Relaxed surfaces of FeNaAlH6 (F-43m)

Miller indices refer to the conventional cell with roughly a = 6.5 Å. A slab's termination, or an adsorbate's site, needn't be the most stable one. Unless it was free, the lattice is the bulk crystal's, which may come from another functional.

A (110) slab (5 Al, 5 Fe, 30 H and 5 Na atoms), relaxed in r2SCAN with the first 13 atoms held:
45
Lattice="4.4277 0 0 0 6.2618 0 0 0 25.8581" pbc="T T F"
H 1.091 0 11.838
H 3.336 0 11.838
H 1.123 3.131 11.807
H 3.305 3.131 11.807
Fe 0 0 12.929
H 0 1.543 12.929
Na 2.214 1.565 12.929
H 0 4.718 12.929
Al 2.214 4.696 12.929
H 1.091 0 14.02
H 3.336 0 14.02
H 1.123 3.131 14.052
H 3.305 3.131 14.052
H 1.05 5.943 7.34
H 3.378 5.943 7.34
Na 2.214 1.867 7.811
H 0 1.394 7.898
Fe 0 6.199 8.472
H 0 4.675 8.651
Al 2.214 5.348 8.783
H 1.069 0.339 9.531
H 3.359 0.339 9.531
H 1.117 2.891 9.606
H 3.31 2.891 9.606
H 2.214 4.646 10.487
Al 0 1.695 10.692
Fe 2.214 3.067 10.696
Na 0 4.696 10.72
H 2.214 1.557 10.816
H 2.214 1.557 15.042
Na 0 4.696 15.138
Al 0 1.695 15.166
Fe 2.214 3.067 15.162
H 2.214 4.646 15.371
H 1.069 0.339 16.327
H 3.359 0.339 16.327
H 1.117 2.891 16.253
H 3.31 2.891 16.253
Al 2.214 5.348 17.075
H 0 4.675 17.207
Fe 0 6.199 17.386
H 0 1.394 17.96
Na 2.214 1.867 18.048
H 1.05 5.943 18.518
H 3.378 5.943 18.518

A (110) slab (5 Al, 5 Fe, 30 H and 5 Na atoms), relaxed in r2SCAN with the first 18 atoms held:
45
Lattice="4.4277 0 0 0 6.2618 0 0 0 24.798" pbc="T T F"
Fe 0 0 10.746
H 0 1.543 10.746
Na 2.214 1.565 10.746
H 0 4.718 10.746
Al 2.214 4.696 10.746
H 1.091 0 11.838
H 3.336 0 11.838
H 1.123 3.131 11.869
H 3.305 3.131 11.869
Al 0 1.565 12.96
H 2.214 1.588 12.96
Fe 2.214 3.131 12.96
Na 0 4.696 12.96
H 2.214 4.674 12.96
H 1.091 0 14.083
H 3.336 0 14.083
H 1.123 3.131 14.052
H 3.305 3.131 14.052
H 0.373 0.362 6.093
H 4.055 0.362 6.093
H 1.157 2.827 7.454
H 3.27 2.827 7.454
Na 0 4.926 7.972
H 2.214 4.519 8.072
Fe 2.214 3.045 8.583
H 2.214 1.514 8.67
Al 0 2.083 8.901
H 1.122 3.378 9.642
H 3.306 3.378 9.642
H 1.098 6.128 9.658
H 3.33 6.128 9.658
H 0 4.719 15.138
Na 2.214 1.573 15.154
Fe 0 6.239 15.199
H 0 1.557 15.256
Al 2.214 4.811 15.256
H 1.157 3.374 16.298
H 3.27 3.374 16.298
H 1.096 6.126 16.293
H 3.331 6.126 16.293
Al 0 2.007 17.03
H 2.214 1.578 17.323
Fe 2.214 3.128 17.367
H 2.214 4.596 17.968
Na 0 5.026 18.022

A (111) slab (3 Al, 3 Fe, 18 H and 3 Na atoms), relaxed in r2SCAN with the first 9 atoms held:
27
Lattice="4.4277 0 0 -2.2139 3.8345 0 0 0 23.8581" pbc="T T F"
Na 0 0 11.025
H -1.091 1.926 11.038
H 1.091 1.926 11.038
H 0 3.816 11.038
Fe 0 2.556 11.929
H 0 1.296 12.82
Al 2.214 1.278 12.833
H -1.091 3.186 12.82
H 1.091 3.186 12.82
Na 2.213 1.28 6.491
H -0.189 1.217 6.892
H 1.255 3.066 6.892
H -1.069 3.392 6.892
Fe -0.001 0.002 7.878
Al -0.001 2.558 8.214
H 3.167 0.22 8.805
H 0.817 0.984 8.806
H 2.653 2.635 8.805
Na 0 2.557 14.72
H 3.161 0.481 15.147
H 1.05 0.856 15.147
H 2.431 2.498 15.147
Fe 2.214 1.278 16.109
Al 0 0 16.401
H 1.701 0.119 17.087
H 3.475 1.415 17.087
H 1.465 2.302 17.087

A (331) slab (8 Al, 8 Fe, 48 H and 8 Na atoms), relaxed in r2SCAN with the first 28 atoms held:
72
Lattice="4.4277 0 0 2.2139 9.65 0 0 0 27.0002" pbc="T T F"
Fe 4.428 8.126 11.345
H 1.091 1.781 11.72
H 3.336 1.781 11.72
Al 2.214 6.603 11.704
H 4.428 6.624 11.699
H 4.428 3.534 12.428
Na 2.214 3.555 12.423
H 3.336 8.377 12.408
H 5.519 8.377 12.408
Fe 4.428 2.032 12.782
Al 2.214 0.508 13.141
H 4.428 0.529 13.136
H 3.305 5.336 13.156
H 5.55 5.336 13.156
H 1.091 2.282 13.844
H 3.336 2.282 13.844
H 2.214 7.089 13.864
Na 4.428 7.111 13.859
Fe 2.214 5.587 14.218
H 2.214 4.085 14.572
Al 4.428 4.063 14.578
H 3.336 8.892 14.593
H 5.519 8.892 14.593
H 2.214 0.994 15.301
Na 4.428 1.016 15.296
H 3.305 5.837 15.281
H 5.55 5.837 15.281
Fe 4.428 9.142 15.655
H 1.062 0.733 7.456
H 3.366 0.733 7.456
Na 2.214 2.838 7.499
H 4.428 2.552 7.892
Fe 4.428 1.122 8.537
H 1.167 4.479 8.704
H 3.26 4.479 8.704
H 2.214 9.274 8.898
Al 2.214 0.304 9.037
Na 4.428 6.389 9.07
H 2.214 6.148 9.395
H 1.041 1.586 9.584
H 3.387 1.586 9.584
Al 4.428 3.45 9.816
Fe 2.214 4.673 9.858
H 2.214 3.182 10.201
H 3.318 7.804 10.331
H 5.538 7.804 10.331
H 3.325 4.975 10.885
H 5.531 4.975 10.885
H 4.428 9.633 10.879
Na 4.428 0.018 11.004
Al 2.214 7.745 15.908
H 4.428 7.645 15.958
H 1.063 2.964 16.129
H 3.365 2.964 16.129
H 3.338 9.252 16.753
H 5.518 9.252 16.753
Na 2.214 4.662 16.88
Al 2.214 1.771 17.018
H 4.428 1.287 17.264
Fe 4.428 2.778 17.27
H 3.287 6.744 17.507
H 5.568 6.744 17.507
H 4.428 4.352 17.758
H 1.075 2.535 18.39
H 3.352 2.535 18.39
Fe 2.214 6.7 18.641
Al 4.428 5.851 18.675
H 2.214 8.264 18.722
Na 4.428 8.731 18.837
H 2.214 5.18 18.913
H 3.252 6.792 19.815
H 5.604 6.792 19.815
